Relaxed structures from a DFT study of these cases:
- the reaction SiMe3(NMe2) → SiMe3* + NMe2* (SiMe3(NMe2) = (dimethylamino)trimethylsilane) on amorphous Al2O3 with 7.2 OH per nm²
- the reaction O-H* + SiMe3(NMe2) → O-SiMe3* + HNMe2 (SiMe3(NMe2) = (dimethylamino)trimethylsilane) on amorphous Al2O3 with 7.2 OH per nm²
- (dimethylamino)trimethylsilane adsorbed on amorphous Al2O3 with 7.2 OH per nm²

They can include metastable forms and reference structures, such as a clean host or a free molecule. Learned potentials proposed many of the starting structures, and made any amorphous part.

A slab (Al36C5H29NO61Si), relaxed in r2SCAN+rVV10 with the first 52 atoms held:
133
Lattice="10.3634 0 0 -0.0736 10.699 0 0 0 32.5" pbc="T T F"
H 0.559 4.656 6
H 9.607 0.713 6.198
H 5.632 10.403 6.731
O 0.467 5.129 6.828
O 9.748 10.666 6.761
H 9.216 6.821 7.071
O 5.081 10.394 7.52
H 5.85 3.325 7.611
H 1.074 0.032 7.696
O 8.667 6.339 7.703
O 9.895 2.857 7.856
O 7.309 9.059 7.923
O 7.394 1.112 8.008
O 5.21 2.731 8.013
O 2.407 3.369 8.13
Al 9.449 4.684 8.081
Al 1.776 5.05 8.104
O 2.843 6.349 8.106
Al 8.641 10.293 8.097
O 1.708 0.529 8.281
Al 1.059 2.227 8.485
Al 5.694 1.061 8.626
O 7.882 4.029 8.639
O 9.609 8.793 8.656
Al 8.473 2.212 8.85
Al 5.698 9.097 8.78
Al 8.071 7.672 8.858
O 3.776 9.044 9.201
Al 3.864 3.176 9.336
O 0.419 4.942 9.326
O 9.387 0.712 9.424
Al 3.141 7.388 9.432
O 4.031 1.361 9.509
O 6.329 7.542 9.528
Al 2.936 10.63 9.5
O 5.972 10.427 9.972
Al 6.879 4.149 10.114
O 0.801 2.328 10.245
O 5.134 4.168 10.174
Al 10.305 8.272 10.16
O 1.593 7.613 10.329
O 9.011 7.104 10.36
O 7.605 2.534 10.503
O 2.728 4.054 10.619
Al 0.226 0.58 10.739
O 4.096 6.629 10.674
Al 0.954 4.024 10.782
O 1.936 10.629 10.955
O 7.274 5.504 11.122
Al 5.875 6.843 11.183
O 9.971 9.604 11.252
Al 4.009 4.947 11.604
Al 5.912 10.124 11.648
Al 8.89 5.941 11.712
O 10.036 4.536 11.947
Al 8.042 1.829 12.084
Al 1.982 7.263 12.08
O 9.762 1.338 12.197
O 6.375 8.436 12.199
O 4.402 10.531 12.5
O 6.9 0.58 12.58
O 2.465 5.641 12.562
O 5.233 5.972 12.622
O 0.26 7.426 12.653
Al 2.564 10.39 12.683
O 4.537 3.553 12.757
Al 10.1 9.124 12.902
O 2.742 8.526 13.057
O 7.71 3.143 13.211
O 2.318 1.44 13.322
O 8.597 5.965 13.509
O 0.897 10.228 13.519
Al 0.428 1.217 13.681
Al 3.509 2.598 13.836
Al 6.045 3.347 13.76
Al 9.526 4.37 13.816
Al 7.051 8.421 13.884
Al 5.343 0.22 14.045
O 8.797 8.672 13.976
Al 2.23 5.34 14.301
Al 5.125 6.123 14.323
O 0.24 2.923 14.358
Al 9.915 6.996 14.426
O 5.101 1.911 14.507
O 0.51 5.481 14.534
H 1.163 3.277 14.655
O 2.623 3.735 14.803
O 6.598 9.938 14.765
O 9.436 0.892 14.858
O 5.998 4.683 14.921
O 3.468 6.552 14.865
O 6.45 7.128 14.901
Al 2.827 8.319 14.925
O 3.858 10 14.902
O 0.954 8.033 15.147
O 8.612 4.13 15.44
Al 8.098 10.573 15.51
Al 7.524 5.596 15.556
Al 9.165 2.462 15.815
H 0.694 8.534 15.929
H 3.833 10.106 15.868
O 8.883 6.8 15.956
O 7.628 1.454 16.279
H 8.682 7.676 16.348
H 6.771 1.724 16.608
O 3.028 8.602 16.68
O 8.676 9.443 16.708
H 5.95 3.604 16.916
H 4.78 5.687 17.001
O 10.063 2.356 17.29
H 0.567 2.757 17.343
H 2.74 7.917 17.282
H 5.634 7.198 17.358
N 6.816 5.424 17.54
H 9.08 9.837 17.484
C 5.52 6.157 17.652
C 6.516 3.981 17.769
H 10.128 5.974 17.82
H 7.446 3.424 17.884
H 7.649 8.355 18.274
H 9.705 4.358 18.385
C 9.657 5.422 18.631
H 5.915 3.854 18.672
H 5.133 6.109 18.676
Si 7.907 5.949 18.928
C 7.663 7.773 19.194
H 10.222 5.578 19.556
H 6.729 7.959 19.73
H 8.479 8.152 19.816
H 7.542 4.03 20.506
C 7.31 5.095 20.486
H 6.24 5.218 20.671
H 7.832 5.559 21.327

A slab (Al36C5H29NO61Si), relaxed in r2SCAN+rVV10 with the first 52 atoms held:
133
Lattice="10.3634 0 0 -0.0736 10.699 0 0 0 32.5" pbc="T T F"
H 0.559 4.656 6
H 9.607 0.713 6.198
H 5.632 10.403 6.731
O 0.467 5.129 6.828
O 9.748 10.666 6.761
H 9.216 6.821 7.071
O 5.081 10.394 7.52
H 5.85 3.325 7.611
H 1.074 0.032 7.696
O 8.667 6.339 7.703
O 9.895 2.857 7.856
O 7.309 9.059 7.923
O 7.394 1.112 8.008
O 5.21 2.731 8.013
O 2.407 3.369 8.13
Al 9.449 4.684 8.081
Al 1.776 5.05 8.104
O 2.843 6.349 8.106
Al 8.641 10.293 8.097
O 1.708 0.529 8.281
Al 1.059 2.227 8.485
Al 5.694 1.061 8.626
O 7.882 4.029 8.639
O 9.609 8.793 8.656
Al 8.473 2.212 8.85
Al 5.698 9.097 8.78
Al 8.071 7.672 8.858
O 3.776 9.044 9.201
Al 3.864 3.176 9.336
O 0.419 4.942 9.326
O 9.387 0.712 9.424
Al 3.141 7.388 9.432
O 4.031 1.361 9.509
O 6.329 7.542 9.528
Al 2.936 10.63 9.5
O 5.972 10.427 9.972
Al 6.879 4.149 10.114
O 0.801 2.328 10.245
O 5.134 4.168 10.174
Al 10.305 8.272 10.16
O 1.593 7.613 10.329
O 9.011 7.104 10.36
O 7.605 2.534 10.503
O 2.728 4.054 10.619
Al 0.226 0.58 10.739
O 4.096 6.629 10.674
Al 0.954 4.024 10.782
O 1.936 10.629 10.955
O 7.274 5.504 11.122
Al 5.875 6.843 11.183
O 9.971 9.604 11.252
Al 4.009 4.947 11.604
Al 5.909 10.124 11.647
Al 8.891 5.938 11.706
O 10.029 4.528 11.94
Al 8.037 1.831 12.087
Al 1.986 7.264 12.074
O 9.755 1.331 12.207
O 6.372 8.439 12.208
O 4.401 10.54 12.494
O 6.891 0.584 12.585
O 2.466 5.642 12.557
O 5.24 5.969 12.625
O 0.266 7.423 12.645
Al 2.565 10.397 12.679
O 4.537 3.561 12.763
Al 10.102 9.12 12.902
O 2.746 8.532 13.043
O 7.707 3.149 13.214
O 2.312 1.442 13.325
O 8.591 5.961 13.495
O 0.9 10.223 13.519
Al 0.422 1.207 13.695
Al 3.504 2.6 13.835
Al 6.042 3.355 13.775
Al 9.502 4.362 13.807
Al 7.056 8.426 13.894
Al 5.359 0.228 14.036
O 8.803 8.649 13.97
Al 2.223 5.341 14.293
Al 5.125 6.12 14.326
O 0.225 2.919 14.357
Al 9.914 6.984 14.406
O 5.099 1.914 14.498
O 0.502 5.464 14.519
H 1.141 3.278 14.654
O 2.623 3.74 14.805
O 6.615 9.949 14.775
O 9.454 0.877 14.903
O 3.467 6.561 14.851
O 6.448 7.127 14.912
Al 2.827 8.331 14.903
O 3.878 9.996 14.891
O 5.979 4.68 14.963
O 0.964 8.013 15.123
O 8.599 4.135 15.44
Al 7.509 5.595 15.575
Al 8.089 10.592 15.566
Al 9.184 2.477 15.833
O 8.903 6.79 15.943
H 3.859 10.092 15.858
H 0.753 8.422 15.97
O 7.652 1.49 16.303
H 8.694 7.675 16.309
H 6.833 1.768 16.714
H 5.305 2.872 16.7
O 2.988 8.628 16.663
O 8.588 9.433 16.775
H 3.835 5.938 16.946
O 10.113 2.431 17.291
H 2.795 7.905 17.257
H 0.504 3.014 17.373
H 6.106 7.532 17.411
H 9.125 9.792 17.485
N 6.977 5.593 17.638
C 5.335 2.976 17.785
H 9.084 5.476 17.873
C 3.984 5.711 18.001
H 7.774 7.539 17.986
C 6.821 7.024 18.057
H 6.103 2.343 18.24
H 4.375 2.615 18.166
H 8.248 3.965 18.214
Si 5.522 4.735 18.348
C 8.192 5.047 18.328
H 3.129 5.115 18.336
H 3.982 6.648 18.562
H 6.485 7.094 19.096
H 8.171 5.298 19.391
C 5.738 4.652 20.208
H 6.529 3.965 20.509
H 4.801 4.268 20.622
H 5.924 5.615 20.685

A slab (Al36C5H29NO61Si), relaxed in r2SCAN+rVV10 with the first 52 atoms held:
133
Lattice="10.3634 0 0 -0.0736 10.699 0 0 0 32.5" pbc="T T F"
H 0.559 4.656 6
H 9.607 0.713 6.198
H 5.632 10.403 6.731
O 0.467 5.129 6.828
O 9.748 10.666 6.761
H 9.216 6.821 7.071
O 5.081 10.394 7.52
H 5.85 3.325 7.611
H 1.074 0.032 7.696
O 8.667 6.339 7.703
O 9.895 2.857 7.856
O 7.309 9.059 7.923
O 7.394 1.112 8.008
O 5.21 2.731 8.013
O 2.407 3.369 8.13
Al 9.449 4.684 8.081
Al 1.776 5.05 8.104
O 2.843 6.349 8.106
Al 8.641 10.293 8.097
O 1.708 0.529 8.281
Al 1.059 2.227 8.485
Al 5.694 1.061 8.626
O 7.882 4.029 8.639
O 9.609 8.793 8.656
Al 8.473 2.212 8.85
Al 5.698 9.097 8.78
Al 8.071 7.672 8.858
O 3.776 9.044 9.201
Al 3.864 3.176 9.336
O 0.419 4.942 9.326
O 9.387 0.712 9.424
Al 3.141 7.388 9.432
O 4.031 1.361 9.509
O 6.329 7.542 9.528
Al 2.936 10.63 9.5
O 5.972 10.427 9.972
Al 6.879 4.149 10.114
O 0.801 2.328 10.245
O 5.134 4.168 10.174
Al 10.305 8.272 10.16
O 1.593 7.613 10.329
O 9.011 7.104 10.36
O 7.605 2.534 10.503
O 2.728 4.054 10.619
Al 0.226 0.58 10.739
O 4.096 6.629 10.674
Al 0.954 4.024 10.782
O 1.936 10.629 10.955
O 7.274 5.504 11.122
Al 5.875 6.843 11.183
O 9.971 9.604 11.252
Al 4.009 4.947 11.604
Al 5.885 10.12 11.641
Al 8.894 5.933 11.7
O 10.055 4.547 11.952
Al 8.014 1.816 12.089
Al 1.988 7.267 12.083
O 9.741 1.327 12.209
O 6.371 8.449 12.194
O 4.387 10.531 12.503
O 6.883 0.553 12.579
O 2.48 5.65 12.572
O 5.233 5.974 12.622
O 0.266 7.415 12.657
Al 2.551 10.399 12.687
O 4.516 3.568 12.762
Al 10.097 9.119 12.897
O 2.729 8.536 13.064
O 7.631 3.125 13.177
O 2.312 1.426 13.327
O 8.611 5.921 13.511
O 0.877 10.227 13.533
Al 0.393 1.208 13.714
Al 3.494 2.592 13.827
Al 6.011 3.336 13.779
Al 9.672 4.353 13.811
Al 7.065 8.508 13.875
Al 5.356 0.234 14.039
O 8.815 8.604 13.953
O 0.317 2.921 14.317
Al 2.268 5.356 14.315
Al 5.124 6.147 14.325
O 5.073 1.912 14.489
O 0.547 5.509 14.538
Al 9.951 7.032 14.454
H 1.242 3.249 14.645
O 2.652 3.749 14.811
O 6.488 7.146 14.808
O 6.626 9.991 14.79
O 9.401 0.931 14.924
O 6.038 4.718 14.915
O 3.488 6.578 14.887
Al 2.836 8.342 14.934
O 3.901 9.972 14.915
Al 7.637 5.624 15.089
O 0.968 8.046 15.163
O 8.646 4.128 15.34
Al 8.037 10.675 15.67
Al 9.104 2.496 15.894
O 8.85 6.731 15.942
H 3.911 10.064 15.883
H 0.792 8.419 16.036
H 8.57 7.581 16.341
O 7.601 1.542 16.403
H 3.917 1.593 16.593
O 2.963 8.62 16.702
O 8.516 9.41 16.771
H 6.986 1.737 17.195
O 10.091 2.526 17.309
H 2.937 7.849 17.268
H 0.369 3.23 17.408
H 5.188 3.678 17.422
H 2.717 0.772 17.609
C 3.497 1.538 17.599
H 8.967 9.668 17.577
H 5.81 9.893 17.696
H 3.015 2.498 17.795
H 6.84 4.094 17.893
C 5.918 3.604 18.228
N 6.202 2.201 18.535
H 4.483 9.407 18.732
C 5.339 10.082 18.665
Si 4.816 1.138 18.849
H 8.217 2.511 19.082
H 5.548 4.156 19.103
H 6.056 9.799 19.439
C 7.297 2.098 19.509
H 7.485 1.051 19.749
H 7.067 2.631 20.44
C 4.172 1.414 20.583
H 3.882 2.456 20.742
H 3.286 0.799 20.761
H 4.913 1.151 21.342

A slab (Al36C5H29NO61Si), relaxed in r2SCAN+rVV10 with the first 52 atoms held:
133
Lattice="10.3634 0 0 -0.0736 10.699 0 0 0 32.5" pbc="T T F"
H 0.559 4.656 6
H 9.607 0.713 6.198
H 5.632 10.403 6.731
O 0.467 5.129 6.828
O 9.748 10.666 6.761
H 9.216 6.821 7.071
O 5.081 10.394 7.52
H 5.85 3.325 7.611
H 1.074 0.032 7.696
O 8.667 6.339 7.703
O 9.895 2.857 7.856
O 7.309 9.059 7.923
O 7.394 1.112 8.008
O 5.21 2.731 8.013
O 2.407 3.369 8.13
Al 9.449 4.684 8.081
Al 1.776 5.05 8.104
O 2.843 6.349 8.106
Al 8.641 10.293 8.097
O 1.708 0.529 8.281
Al 1.059 2.227 8.485
Al 5.694 1.061 8.626
O 7.882 4.029 8.639
O 9.609 8.793 8.656
Al 8.473 2.212 8.85
Al 5.698 9.097 8.78
Al 8.071 7.672 8.858
O 3.776 9.044 9.201
Al 3.864 3.176 9.336
O 0.419 4.942 9.326
O 9.387 0.712 9.424
Al 3.141 7.388 9.432
O 4.031 1.361 9.509
O 6.329 7.542 9.528
Al 2.936 10.63 9.5
O 5.972 10.427 9.972
Al 6.879 4.149 10.114
O 0.801 2.328 10.245
O 5.134 4.168 10.174
Al 10.305 8.272 10.16
O 1.593 7.613 10.329
O 9.011 7.104 10.36
O 7.605 2.534 10.503
O 2.728 4.054 10.619
Al 0.226 0.58 10.739
O 4.096 6.629 10.674
Al 0.954 4.024 10.782
O 1.936 10.629 10.955
O 7.274 5.504 11.122
Al 5.875 6.843 11.183
O 9.971 9.604 11.252
Al 4.009 4.947 11.604
Al 5.886 10.12 11.641
Al 8.892 5.932 11.699
O 10.055 4.549 11.95
Al 8.016 1.815 12.088
Al 1.991 7.268 12.083
O 9.74 1.32 12.216
O 6.373 8.448 12.192
O 4.387 10.53 12.498
O 6.887 0.552 12.577
O 2.479 5.651 12.571
O 5.235 5.973 12.619
O 0.273 7.424 12.667
Al 2.549 10.398 12.69
O 4.52 3.566 12.759
Al 10.093 9.125 12.897
O 2.733 8.535 13.064
O 7.639 3.121 13.182
O 2.312 1.423 13.328
O 8.615 5.924 13.511
O 0.873 10.227 13.541
Al 0.39 1.207 13.725
Al 3.493 2.592 13.821
Al 6.015 3.329 13.776
Al 9.675 4.355 13.812
Al 7.065 8.506 13.872
Al 5.345 0.232 14.037
O 8.815 8.607 13.954
O 0.317 2.923 14.305
Al 2.27 5.354 14.314
Al 5.13 6.141 14.322
O 5.07 1.91 14.485
O 0.549 5.51 14.54
Al 9.962 7.039 14.456
H 1.239 3.248 14.643
O 2.652 3.748 14.803
O 6.491 7.144 14.807
O 6.612 9.985 14.785
O 6.05 4.715 14.907
O 3.497 6.57 14.88
Al 2.852 8.334 14.932
O 3.884 9.975 14.905
O 9.399 0.938 14.958
Al 7.643 5.633 15.088
O 0.991 8.039 15.18
O 8.65 4.141 15.347
Al 8.01 10.683 15.668
Al 9.072 2.506 15.903
O 8.857 6.744 15.943
H 3.885 10.078 15.872
H 0.882 8.281 16.108
H 8.564 7.595 16.332
H 3.581 1.44 16.433
O 7.54 1.564 16.362
O 3.005 8.578 16.708
O 8.464 9.432 16.793
H 4.895 4.257 16.971
H 6.837 1.734 17.069
H 3.157 7.8 17.245
O 10.083 2.543 17.304
H 2.183 1.805 17.441
C 3.203 1.405 17.456
H 0.097 3.391 17.54
H 9.095 9.663 17.478
H 3.336 4.555 17.727
H 3.136 0.36 17.772
C 4.354 4.204 17.918
H 5.27 10.477 18.304
N 5.942 1.796 18.51
Si 4.286 2.451 18.545
H 4.819 4.891 18.629
H 7.052 0.011 18.682
C 6.043 0.381 18.887
H 7.937 2.237 19.039
H 6.863 3.635 18.974
C 6.925 2.586 19.265
H 5.836 0.218 19.954
C 3.638 2.423 20.301
H 2.619 2.82 20.326
H 6.769 2.514 20.351
H 3.598 1.409 20.704
H 4.244 3.031 20.976

A slab (Al36C5H29NO61Si), relaxed in r2SCAN+rVV10 with the first 52 atoms held:
133
Lattice="10.3634 0 0 -0.0736 10.699 0 0 0 32.5" pbc="T T F"
H 0.559 4.656 6
H 9.607 0.713 6.198
H 5.632 10.403 6.731
O 0.467 5.129 6.828
O 9.748 10.666 6.761
H 9.216 6.821 7.071
O 5.081 10.394 7.52
H 5.85 3.325 7.611
H 1.074 0.032 7.696
O 8.667 6.339 7.703
O 9.895 2.857 7.856
O 7.309 9.059 7.923
O 7.394 1.112 8.008
O 5.21 2.731 8.013
O 2.407 3.369 8.13
Al 9.449 4.684 8.081
Al 1.776 5.05 8.104
O 2.843 6.349 8.106
Al 8.641 10.293 8.097
O 1.708 0.529 8.281
Al 1.059 2.227 8.485
Al 5.694 1.061 8.626
O 7.882 4.029 8.639
O 9.609 8.793 8.656
Al 8.473 2.212 8.85
Al 5.698 9.097 8.78
Al 8.071 7.672 8.858
O 3.776 9.044 9.201
Al 3.864 3.176 9.336
O 0.419 4.942 9.326
O 9.387 0.712 9.424
Al 3.141 7.388 9.432
O 4.031 1.361 9.509
O 6.329 7.542 9.528
Al 2.936 10.63 9.5
O 5.972 10.427 9.972
Al 6.879 4.149 10.114
O 0.801 2.328 10.245
O 5.134 4.168 10.174
Al 10.305 8.272 10.16
O 1.593 7.613 10.329
O 9.011 7.104 10.36
O 7.605 2.534 10.503
O 2.728 4.054 10.619
Al 0.226 0.58 10.739
O 4.096 6.629 10.674
Al 0.954 4.024 10.782
O 1.936 10.629 10.955
O 7.274 5.504 11.122
Al 5.875 6.843 11.183
O 9.971 9.604 11.252
Al 4.009 4.947 11.604
Al 5.91 10.124 11.648
Al 8.891 5.939 11.705
O 10.031 4.53 11.942
Al 8.037 1.831 12.088
Al 1.983 7.265 12.074
O 9.757 1.335 12.206
O 6.372 8.436 12.2
O 4.403 10.538 12.501
O 6.895 0.58 12.587
O 2.466 5.644 12.559
O 5.237 5.97 12.626
O 0.26 7.425 12.641
Al 2.567 10.398 12.678
O 4.54 3.561 12.771
Al 10.105 9.124 12.902
O 2.742 8.533 13.043
O 7.702 3.144 13.216
O 2.319 1.443 13.328
O 8.592 5.968 13.494
O 0.903 10.229 13.515
Al 0.429 1.214 13.691
Al 3.509 2.601 13.846
Al 6.043 3.353 13.786
Al 9.515 4.369 13.808
Al 7.055 8.418 13.882
Al 5.36 0.223 14.044
O 8.798 8.674 13.968
Al 2.224 5.345 14.295
Al 5.122 6.118 14.328
O 0.231 2.922 14.359
Al 9.91 6.992 14.406
O 5.101 1.91 14.516
O 0.504 5.475 14.52
H 1.149 3.28 14.658
O 2.621 3.744 14.806
O 6.611 9.932 14.772
O 9.46 0.879 14.894
O 3.465 6.565 14.858
O 6.447 7.124 14.904
Al 2.813 8.33 14.905
O 3.882 9.983 14.902
O 5.986 4.685 14.965
O 0.945 8.027 15.11
O 8.606 4.136 15.428
Al 8.111 10.557 15.534
Al 7.521 5.603 15.573
Al 9.161 2.468 15.817
O 8.891 6.806 15.93
H 0.723 8.469 15.938
H 3.851 10.088 15.867
O 7.621 1.452 16.262
H 8.698 7.674 16.343
H 6.767 1.714 16.601
O 2.927 8.637 16.666
O 8.666 9.431 16.753
H 5.727 8.363 16.88
H 3.878 5.622 16.956
H 5.943 3.67 17.175
H 2.717 7.908 17.248
O 10.02 2.429 17.317
H 0.457 2.942 17.42
H 9.171 9.825 17.468
N 7.064 5.411 17.636
H 7.612 3.378 17.765
C 6.713 3.981 17.879
H 9.156 5.14 17.873
C 5.9 8.2 17.942
C 4.103 5.657 18.021
H 6.882 8.608 18.187
H 4.016 4.646 18.423
C 8.34 5.649 18.385
Si 5.751 6.424 18.428
H 8.561 6.714 18.431
H 3.325 6.257 18.505
H 5.142 8.765 18.491
H 6.352 3.834 18.902
H 8.253 5.254 19.4
C 5.973 6.309 20.285
H 6.858 6.842 20.636
H 6.016 5.288 20.668
H 5.104 6.788 20.745

A slab (Al36C5H29NO61Si), relaxed in r2SCAN+rVV10 with the first 52 atoms held:
133
Lattice="10.3634 0 0 -0.0736 10.699 0 0 0 32.5" pbc="T T F"
H 0.559 4.656 6
H 9.607 0.713 6.198
H 5.632 10.403 6.731
O 0.467 5.129 6.828
O 9.748 10.666 6.761
H 9.216 6.821 7.071
O 5.081 10.394 7.52
H 5.85 3.325 7.611
H 1.074 0.032 7.696
O 8.667 6.339 7.703
O 9.895 2.857 7.856
O 7.309 9.059 7.923
O 7.394 1.112 8.008
O 5.21 2.731 8.013
O 2.407 3.369 8.13
Al 9.449 4.684 8.081
Al 1.776 5.05 8.104
O 2.843 6.349 8.106
Al 8.641 10.293 8.097
O 1.708 0.529 8.281
Al 1.059 2.227 8.485
Al 5.694 1.061 8.626
O 7.882 4.029 8.639
O 9.609 8.793 8.656
Al 8.473 2.212 8.85
Al 5.698 9.097 8.78
Al 8.071 7.672 8.858
O 3.776 9.044 9.201
Al 3.864 3.176 9.336
O 0.419 4.942 9.326
O 9.387 0.712 9.424
Al 3.141 7.388 9.432
O 4.031 1.361 9.509
O 6.329 7.542 9.528
Al 2.936 10.63 9.5
O 5.972 10.427 9.972
Al 6.879 4.149 10.114
O 0.801 2.328 10.245
O 5.134 4.168 10.174
Al 10.305 8.272 10.16
O 1.593 7.613 10.329
O 9.011 7.104 10.36
O 7.605 2.534 10.503
O 2.728 4.054 10.619
Al 0.226 0.58 10.739
O 4.096 6.629 10.674
Al 0.954 4.024 10.782
O 1.936 10.629 10.955
O 7.274 5.504 11.122
Al 5.875 6.843 11.183
O 9.971 9.604 11.252
Al 4.009 4.947 11.604
Al 5.886 10.12 11.641
Al 8.892 5.932 11.699
O 10.055 4.55 11.951
Al 8.015 1.815 12.088
Al 1.991 7.268 12.083
O 9.74 1.32 12.216
O 6.373 8.448 12.191
O 4.387 10.531 12.497
O 6.885 0.553 12.578
O 2.479 5.651 12.57
O 5.234 5.973 12.62
O 0.272 7.424 12.666
Al 2.55 10.399 12.69
O 4.52 3.566 12.758
Al 10.096 9.126 12.897
O 2.732 8.536 13.064
O 7.637 3.121 13.182
O 2.312 1.425 13.323
O 8.616 5.925 13.511
O 0.873 10.229 13.542
Al 0.391 1.209 13.725
Al 3.493 2.592 13.82
Al 6.014 3.33 13.775
Al 9.677 4.357 13.812
Al 7.066 8.505 13.87
Al 5.348 0.234 14.035
O 8.816 8.61 13.955
O 0.319 2.925 14.303
Al 2.271 5.354 14.313
Al 5.128 6.143 14.323
O 5.069 1.911 14.486
O 0.551 5.513 14.541
Al 9.962 7.04 14.457
H 1.24 3.249 14.645
O 2.654 3.748 14.803
O 6.491 7.144 14.806
O 6.614 9.984 14.783
O 6.049 4.715 14.907
O 3.494 6.571 14.879
Al 2.853 8.336 14.933
O 3.888 9.977 14.903
O 9.402 0.94 14.959
Al 7.642 5.633 15.086
O 0.988 8.045 15.179
O 8.65 4.141 15.345
Al 8.013 10.679 15.663
Al 9.064 2.505 15.903
O 8.856 6.742 15.943
H 3.892 10.079 15.87
H 0.841 8.363 16.077
H 8.565 7.591 16.336
H 3.506 1.431 16.409
O 7.533 1.558 16.353
O 3.02 8.591 16.702
O 8.478 9.432 16.789
H 6.817 1.722 17.047
H 4.891 4.238 16.956
O 10.066 2.544 17.31
H 3.038 7.814 17.261
C 3.137 1.412 17.436
H 2.127 1.837 17.425
H 9.063 9.678 17.507
H 0.042 3.399 17.574
H 3.339 4.562 17.714
H 3.047 0.371 17.757
C 4.35 4.19 17.903
H 5.19 10.447 18.184
N 5.891 1.748 18.474
Si 4.248 2.434 18.518
H 4.827 4.863 18.618
H 6.893 10.637 18.607
C 5.96 0.318 18.802
H 7.888 2.146 19.035
H 6.825 3.554 19.035
C 6.876 2.49 19.273
H 5.726 0.121 19.858
C 3.609 2.409 20.278
H 2.596 2.818 20.31
H 6.715 2.365 20.352
H 3.557 1.393 20.678
H 4.226 3.006 20.953

A slab (Al36C3H22O61Si), relaxed in r2SCAN+rVV10 with the first 52 atoms held:
123
Lattice="10.3634 0 0 -0.0736 10.699 0 0 0 32.5" pbc="T T F"
H 0.559 4.656 6
H 9.607 0.713 6.198
H 5.632 10.403 6.731
O 0.467 5.129 6.828
O 9.748 10.666 6.761
H 9.216 6.821 7.071
O 5.081 10.394 7.52
H 5.85 3.325 7.611
H 1.074 0.032 7.696
O 8.667 6.339 7.703
O 9.895 2.857 7.856
O 7.309 9.059 7.923
O 7.394 1.112 8.008
O 5.21 2.731 8.013
O 2.407 3.369 8.13
Al 9.449 4.684 8.081
Al 1.776 5.05 8.104
O 2.843 6.349 8.106
Al 8.641 10.293 8.097
O 1.708 0.529 8.281
Al 1.059 2.227 8.485
Al 5.694 1.061 8.626
O 7.882 4.029 8.639
O 9.609 8.793 8.656
Al 8.473 2.212 8.85
Al 5.698 9.097 8.78
Al 8.071 7.672 8.858
O 3.776 9.044 9.201
Al 3.864 3.176 9.336
O 0.419 4.942 9.326
O 9.387 0.712 9.424
Al 3.141 7.388 9.432
O 4.031 1.361 9.509
O 6.329 7.542 9.528
Al 2.936 10.63 9.5
O 5.972 10.427 9.972
Al 6.879 4.149 10.114
O 0.801 2.328 10.245
O 5.134 4.168 10.174
Al 10.305 8.272 10.16
O 1.593 7.613 10.329
O 9.011 7.104 10.36
O 7.605 2.534 10.503
O 2.728 4.054 10.619
Al 0.226 0.58 10.739
O 4.096 6.629 10.674
Al 0.954 4.024 10.782
O 1.936 10.629 10.955
O 7.274 5.504 11.122
Al 5.875 6.843 11.183
O 9.971 9.604 11.252
Al 4.009 4.947 11.604
Al 5.887 10.12 11.642
Al 8.893 5.933 11.703
O 10.055 4.545 11.954
Al 8.013 1.815 12.087
Al 1.987 7.266 12.084
O 9.743 1.331 12.206
O 6.372 8.45 12.198
O 4.388 10.534 12.499
O 6.89 0.549 12.577
O 2.476 5.648 12.57
O 5.234 5.972 12.62
O 0.264 7.416 12.662
Al 2.553 10.396 12.691
O 4.508 3.569 12.761
Al 10.094 9.119 12.898
O 2.73 8.534 13.066
O 7.627 3.125 13.171
O 2.307 1.427 13.32
O 8.611 5.918 13.515
O 0.874 10.227 13.536
Al 0.394 1.207 13.705
Al 3.493 2.588 13.825
Al 6.008 3.341 13.766
Al 9.67 4.352 13.811
Al 7.063 8.513 13.881
Al 5.347 0.236 14.043
O 8.815 8.61 13.962
O 0.31 2.913 14.338
Al 2.267 5.353 14.314
Al 5.126 6.15 14.323
O 5.077 1.917 14.486
O 0.546 5.505 14.538
Al 9.954 7.032 14.462
H 1.25 3.247 14.652
O 2.632 3.738 14.803
O 6.488 7.148 14.81
O 6.625 10.004 14.798
O 9.379 0.932 14.904
O 6.038 4.718 14.906
O 3.488 6.57 14.879
Al 2.844 8.339 14.938
O 3.877 9.997 14.901
Al 7.637 5.618 15.097
O 0.976 8.041 15.175
O 8.642 4.113 15.339
Al 8.05 10.662 15.674
Al 9.157 2.493 15.878
O 8.851 6.723 15.945
H 3.879 10.099 15.87
H 0.801 8.415 16.048
H 8.571 7.569 16.353
O 7.65 1.517 16.518
O 3.02 8.622 16.691
O 8.527 9.397 16.771
H 4.562 1.388 16.991
O 10.137 2.498 17.292
H 6.019 4.029 17.339
H 2.98 7.885 17.299
H 0.45 3.163 17.411
H 8.943 9.647 17.597
H 5.196 10.561 17.583
C 5.154 0.932 17.788
Si 6.805 1.776 17.951
C 6.617 3.614 18.154
H 7.593 4.108 18.163
H 4.581 1.013 18.715
H 6.117 3.848 19.096
C 7.787 1.036 19.348
H 8.825 1.37 19.286
H 7.688 10.642 19.323
H 7.384 1.346 20.316
